Relaxed crystal structures

LaMoO4 (C2/c), relaxed in r2SCAN0:
{"group": "C2/c", "cell": {"a": 7.185, "b": 11.502, "c": 5.12, "beta": 129.73}, "sites": [["La", "4e", 0, 0.1333, 0.25], ["Mo", "4e", 0, 0.5966, 0.25], ["O", "8f", 0.1371, 0.2996, 0.6446], ["O", "8f", 0.2304, 0.4654, 0.1837]]}

GeMoO4 (I41md), relaxed in r2SCAN0:
{"group": "I4_1md", "cell": {"a": 6.344, "c": 6.054}, "sites": [["Ge", "4a", 0, 0, 0], ["Mo", "4a", 0, 0, 0.4982], ["O", "8b", 0, 0.3038, 0.017], ["O", "8b", 0, 0.3064, 0.4853]]}

GeMoO4 (C2/m), relaxed in r2SCAN0:
{"group": "C2/m", "cell": {"a": 9.169, "b": 5.673, "c": 4.597, "beta": 91.34}, "sites": [["Mo", "4g", 0, 0.7231, 0], ["Ge", "4i", 0.238, 0, 0.5096], ["O", "8j", 0.1537, 0.2571, 0.3102], ["O", "4i", 0.3812, 0, 0.2227], ["O", "4i", 0.0992, 0, 0.7929]]}

MoO2 (P21/c), relaxed in r2SCAN0:
{"group": "P2_1/c", "cell": {"a": 5.65, "b": 4.829, "c": 5.607, "beta": 121.16}, "sites": [["Mo", "4e", 0.2333, 0.9891, 0.0175], ["O", "4e", 0.1074, 0.2153, 0.2318], ["O", "4e", 0.3924, 0.6995, 0.3014]]}

Sr2TiO4 (I4/mmm), relaxed in r2SCAN0:
{"group": "I4/mmm", "cell": {"a": 3.865, "c": 12.518}, "sites": [["Sr", "4e", 0, 0, 0.3546], ["Ti", "2a", 0, 0, 0], ["O", "4c", 0, 0.5, 0], ["O", "4e", 0, 0, 0.1572]]}

Sr3Ga2O6 (I4/mmm), relaxed in r2SCAN0:
{"group": "I4/mmm", "cell": {"a": 3.823, "c": 20.092}, "sites": [["Sr", "2a", 0, 0, 0], ["Sr", "4e", 0, 0, 0.1817], ["Ga", "4e", 0, 0, 0.3961], ["O", "4e", 0, 0, 0.304], ["O", "8g", 0, 0.5, 0.0845]]}

Sr3Ga2O6 (P21/c), relaxed in r2SCAN0:
{"group": "P2_1/c", "cell": {"a": 6.286, "b": 5.272, "c": 11.215, "beta": 107.99}, "sites": [["Sr", "2a", 0, 0, 0], ["Sr", "4e", 0.828, 0.4992, 0.1371], ["Ga", "4e", 0.3535, 0.4761, 0.232], ["O", "4e", 0.1977, 0.5943, 0.0789], ["O", "4e", 0.1664, 0.5044, 0.3301], ["O", "4e", 0.3715, 0.1271, 0.2095]]}

Sr3Ga2O6 (R-3), relaxed in r2SCAN0:
{"group": "R-3", "cell": {"a": 11.387, "c": 14.075}, "sites": [["Sr", "3a", 0, 0, 0], ["Sr", "6c", 0, 0, 0.2425], ["Sr", "9d", 0.5, 0, 0.5], ["Sr", "9e", 0.5, 0, 0], ["Ga", "18f", 0.1645, 0.3092, 0.565], ["O", "18f", 0.2778, 0.252, 0.5162], ["O", "18f", 0.1001, 0.2222, 0.6771], ["O", "18f", 0.2726, 0.4889, 0.5441]]}
